Relaxed structures: Nb5Fe4Si4

One point defect at a time was put into Nb5Fe4Si4: Fe-on-Si antisite; Nb-on-Fe antisite; Fe-on-Nb antisite (12-fold site). The perfect cell has 26 atoms. Its lattice was held, and the atoms relaxed.

Nb5Fe4Si4 (I4/m), relaxed in r2SCAN+rVV10:
{"group": "I4/m", "cell": {"a": 10.01, "c": 3.547}, "sites": [["Fe", "8h", 0.0689, 0.5965, 0.5], ["Nb", "2a", 0, 0, 0], ["Nb", "8h", 0.1283, 0.2025, 0.5], ["Si", "8h", 0.0575, 0.7394, 0]]}

A neutral Fe-on-Si antisite in Nb5Fe4Si4 (I4/m), 26-atom cell, spin-polarized, relaxed in r2SCAN:
26
Lattice="0 0 -7.1082 -5.0146 5.0146 1.777 5.0146 5.0146 1.777" pbc="T T T"
Nb 1.282 2.009 -5.339
Fe -0.822 3.961 -5.329
Si 2.489 4.427 -5.335
Nb -3.004 3.737 -3.555
Fe 0.991 4.246 -3.563
Nb 3.02 6.287 -3.556
Si 0.623 7.514 -3.555
Si -0.593 2.504 -3.545
Fe -1.01 5.825 -3.491
Nb 1.298 1.992 -1.769
Fe -0.805 3.98 -1.784
Si 2.473 4.412 -1.773
Si -2.515 5.618 -1.778
Fe 0.787 6.041 -1.78
Nb -1.286 8.051 -1.778
Fe -1.01 5.816 -0.061
Si -0.594 2.504 -0.011
Nb -3 3.729 -0.002
Fe 0.984 4.241 0.009
Nb 3.013 6.293 0
Si 0.614 7.506 0.004
Nb -0.003 10.023 -0.001
Nb -4.993 5.016 1.776
Fe -2.365 5.636 1.778
Fe 0.708 6.001 1.786
Nb -1.295 8.024 1.779

A neutral Fe-on-Si antisite in Nb5Fe4Si4 (I4/m), 26-atom cell, spin-polarized, relaxed in PBEsol:
26
Lattice="0 0 -7.0651 -4.9963 4.9963 1.7663 4.9963 4.9963 1.7663" pbc="T T T"
Nb 1.315 2.016 -5.297
Fe -0.772 4.086 -5.297
Si 2.441 4.402 -5.309
Fe -0.97 5.67 -3.576
Si -0.56 2.593 -3.541
Nb -2.947 3.722 -3.542
Fe 0.969 4.316 -3.547
Nb 2.978 6.268 -3.533
Si 0.58 7.406 -3.539
Nb 1.296 2.018 -1.772
Fe -0.688 4.045 -1.767
Si 2.396 4.414 -1.756
Nb -4.995 4.996 -1.765
Si -2.394 5.576 -1.766
Fe 0.684 5.972 -1.765
Nb -1.274 7.975 -1.756
Si -0.564 2.584 0.008
Nb -2.94 3.721 0.009
Fe 0.956 4.303 0.014
Fe -0.97 5.681 0.044
Nb 2.981 6.284 0
Si 0.595 7.407 0.008
Nb -4.962 4.999 1.762
Fe -2.548 5.608 1.769
Fe 0.713 5.949 1.765
Nb -1.312 7.895 1.759

A neutral Fe-on-Si antisite in Nb5Fe4Si4 (I4/m), 26-atom cell, spin-polarized, relaxed in r2SCAN+rVV10:
26
Lattice="0 0 -7.0934 -5.0049 5.0049 1.7734 5.0049 5.0049 1.7734" pbc="T T T"
Nb 1.282 2.006 -5.327
Fe -0.818 3.955 -5.318
Si 2.482 4.418 -5.324
Fe 0.988 4.24 -3.553
Si -0.59 2.501 -3.538
Nb -2.996 3.73 -3.547
Fe -1.01 5.813 -3.49
Nb 3.013 6.277 -3.548
Si 0.621 7.497 -3.548
Nb 1.297 1.989 -1.765
Fe -0.801 3.974 -1.78
Si 2.468 4.404 -1.77
Si -2.506 5.607 -1.775
Fe 0.782 6.028 -1.776
Nb -1.283 8.033 -1.775
Fe -1.01 5.804 -0.055
Si -0.592 2.501 -0.01
Nb -2.992 3.722 -0.002
Fe 0.982 4.235 0.006
Nb 3.006 6.282 0
Si 0.612 7.49 0.004
Nb -0.002 10.004 -0.001
Nb -4.984 5.007 1.773
Fe -2.366 5.622 1.774
Fe 0.706 5.989 1.781
Nb -1.294 8.006 1.776

A neutral Nb-on-Fe antisite in Nb5Fe4Si4 (I4/m), 26-atom cell, relaxed in r2SCAN:
26
Lattice="0 0 -7.1082 -5.0146 5.0146 1.777 5.0146 5.0146 1.777" pbc="T T T"
Nb 1.287 2.041 -5.349
Fe -0.826 3.899 -5.334
Si 2.534 4.373 -5.323
Nb -0.016 0.031 -3.561
Nb -2.963 3.786 -3.56
Nb 3.016 6.295 -3.551
Si -0.579 2.606 -3.529
Fe 1.01 4.246 -3.539
Fe -0.98 5.74 -3.479
Si 0.568 7.525 -3.457
Nb 1.302 2.019 -1.759
Fe -0.713 4.041 -1.775
Si 2.423 4.448 -1.782
Si -2.456 5.583 -1.774
Fe 0.706 5.962 -1.775
Nb -1.313 7.983 -1.757
Fe -0.994 5.736 -0.074
Si 0.579 7.524 -0.097
Nb 0.042 0.044 0.004
Si -0.588 2.604 -0.025
Nb -3.013 3.718 0.009
Fe 1.01 4.245 -0.017
Nb 3.005 6.307 -0.002
Si -2.335 5.637 1.777
Nb 0.583 5.878 1.775
Nb -1.288 8.078 1.753

A neutral Nb-on-Fe antisite in Nb5Fe4Si4 (I4/m), 26-atom cell, relaxed in PBEsol:
26
Lattice="0 0 -7.0651 -4.9963 4.9963 1.7663 4.9963 4.9963 1.7663" pbc="T T T"
Nb 1.281 2.033 -5.317
Fe -0.82 3.893 -5.3
Si 2.525 4.352 -5.29
Nb -0.015 0.03 -3.54
Si -0.585 2.582 -3.51
Nb -2.947 3.773 -3.54
Fe 0.999 4.224 -3.514
Fe -0.975 5.72 -3.456
Nb 3 6.27 -3.532
Si 0.569 7.507 -3.438
Fe -0.713 4.027 -1.765
Si 2.426 4.427 -1.772
Si -2.459 5.569 -1.762
Fe 0.71 5.937 -1.766
Nb 1.294 2.015 -1.748
Nb -1.309 7.952 -1.743
Fe -0.985 5.718 -0.075
Si 0.585 7.506 -0.095
Nb 0.042 0.043 0.003
Si -0.594 2.582 -0.023
Nb -2.999 3.709 0.011
Fe 1.003 4.225 -0.019
Nb 2.99 6.28 0
Nb -1.28 8.047 1.739
Si -2.336 5.624 1.765
Nb 0.592 5.867 1.765

A neutral Nb-on-Fe antisite in Nb5Fe4Si4 (I4/m), 26-atom cell, relaxed in r2SCAN+rVV10:
26
Lattice="0 0 -7.0934 -5.0049 5.0049 1.7734 5.0049 5.0049 1.7734" pbc="T T T"
Nb 1.285 2.038 -5.338
Fe -0.824 3.893 -5.323
Si 2.53 4.365 -5.312
Nb -0.016 0.031 -3.554
Nb -2.956 3.777 -3.553
Si -0.578 2.6 -3.522
Fe 1.008 4.237 -3.531
Fe -0.978 5.729 -3.471
Nb 3.009 6.284 -3.544
Si 0.567 7.511 -3.45
Nb 1.3 2.015 -1.756
Fe -0.712 4.033 -1.771
Si 2.42 4.44 -1.779
Si -2.452 5.573 -1.771
Fe 0.705 5.95 -1.771
Nb -1.311 7.968 -1.753
Fe -0.992 5.725 -0.074
Si 0.579 7.51 -0.096
Nb 0.042 0.044 0.004
Si -0.588 2.597 -0.025
Nb -3.007 3.711 0.009
Fe 1.008 4.236 -0.017
Nb 2.998 6.295 -0.002
Nb -1.286 8.062 1.748
Si -2.332 5.626 1.773
Nb 0.583 5.868 1.771

A neutral Fe-on-Nb antisite (12-fold site) in Nb5Fe4Si4 (I4/m), 26-atom cell, spin-polarized, relaxed in r2SCAN:
{"group": "P-1", "cell": {"a": 7.108, "b": 7.311, "c": 7.311, "alpha": 86.61, "beta": 75.93, "gamma": 75.93}, "sites": [["Fe", "1a", 0, 0, 0], ["Fe", "2i", 0.0438, 0.482, 0.3137], ["Fe", "2i", 0.1972, 0.6815, 0.4778], ["Fe", "2i", 0.2776, 0.3159, 0.5233], ["Fe", "2i", 0.4392, 0.527, 0.6749], ["Nb", "1d", 0.5, 0, 0], ["Nb", "2i", 0.1548, 0.0707, 0.3276], ["Nb", "2i", 0.1892, 0.3264, 0.9295], ["Nb", "2i", 0.3171, 0.6758, 0.07], ["Nb", "2i", 0.3528, 0.9294, 0.6767], ["Si", "2i", 0.0282, 0.1819, 0.7053], ["Si", "2i", 0.1194, 0.7034, 0.8149], ["Si", "2i", 0.3725, 0.3176, 0.1946], ["Si", "2i", 0.4697, 0.8031, 0.3183]]}

A neutral Fe-on-Nb antisite (12-fold site) in Nb5Fe4Si4 (I4/m), 26-atom cell, spin-polarized, relaxed in PBEsol:
{"group": "P-1", "cell": {"a": 7.065, "b": 7.283, "c": 7.283, "alpha": 86.63, "beta": 75.97, "gamma": 75.97}, "sites": [["Fe", "1a", 0, 0, 0], ["Fe", "2i", 0.0466, 0.4761, 0.3322], ["Fe", "2i", 0.2111, 0.6672, 0.4752], ["Fe", "2i", 0.2818, 0.3336, 0.5267], ["Fe", "2i", 0.4504, 0.5273, 0.6657], ["Nb", "1d", 0.5, 0, 0], ["Nb", "2i", 0.1501, 0.0764, 0.3333], ["Nb", "2i", 0.188, 0.3329, 0.9251], ["Nb", "2i", 0.3167, 0.6692, 0.0747], ["Nb", "2i", 0.3535, 0.9262, 0.6694], ["Si", "2i", 0.0282, 0.1943, 0.6927], ["Si", "2i", 0.1264, 0.691, 0.8044], ["Si", "2i", 0.3702, 0.3187, 0.2011], ["Si", "2i", 0.4705, 0.798, 0.3196]]}

A neutral Fe-on-Nb antisite (12-fold site) in Nb5Fe4Si4 (I4/m), 26-atom cell, spin-polarized, relaxed in r2SCAN+rVV10:
{"group": "P-1", "cell": {"a": 7.093, "b": 7.297, "c": 7.297, "alpha": 86.61, "beta": 75.93, "gamma": 75.93}, "sites": [["Fe", "1a", 0, 0, 0], ["Fe", "2i", 0.0436, 0.4821, 0.3136], ["Fe", "2i", 0.1967, 0.6811, 0.4773], ["Fe", "2i", 0.2769, 0.316, 0.5237], ["Fe", "2i", 0.439, 0.5275, 0.6736], ["Nb", "1d", 0.5, 0, 0], ["Nb", "2i", 0.155, 0.0707, 0.3281], ["Nb", "2i", 0.1892, 0.3268, 0.9295], ["Nb", "2i", 0.3173, 0.6755, 0.0697], ["Nb", "2i", 0.3532, 0.9295, 0.6763], ["Si", "2i", 0.0281, 0.1816, 0.7059], ["Si", "2i", 0.1192, 0.7039, 0.8148], ["Si", "2i", 0.3725, 0.3178, 0.1951], ["Si", "2i", 0.4697, 0.8025, 0.3185]]}
